Relaxed crystal structures

Na5Fe2Cr3S10 (C2/m), relaxed in r2SCAN:
{"group": "C2/m", "cell": {"a": 6.21, "b": 17.91, "c": 6.8, "beta": 107.71}, "sites": [["Cr", "2a", 0, 0, 0], ["Cr", "4g", 0, 0.2, 0], ["Fe", "4g", 0, 0.3995, 0], ["Na", "2d", 0, 0.5, 0.5], ["Na", "4h", 0, 0.1007, 0.5], ["Na", "4h", 0, 0.3014, 0.5], ["S", "4i", 0.7396, 0, 0.206], ["S", "8j", 0.7369, 0.202, 0.2025], ["S", "8j", 0.7294, 0.4002, 0.2026]]}

Li2FeCrS4 (P2/m), relaxed in r2SCAN:
{"group": "P2/m", "cell": {"a": 6.06, "b": 3.498, "c": 6.026, "beta": 89.93}, "sites": [["Fe", "1a", 0, 0, 0], ["Cr", "1e", 0.5, 0.5, 0], ["Li", "1c", 0, 0, 0.5], ["Li", "1h", 0.5, 0.5, 0.5], ["S", "2m", 0.6627, 0, 0.2241], ["S", "2n", 0.171, 0.5, 0.2303]]}
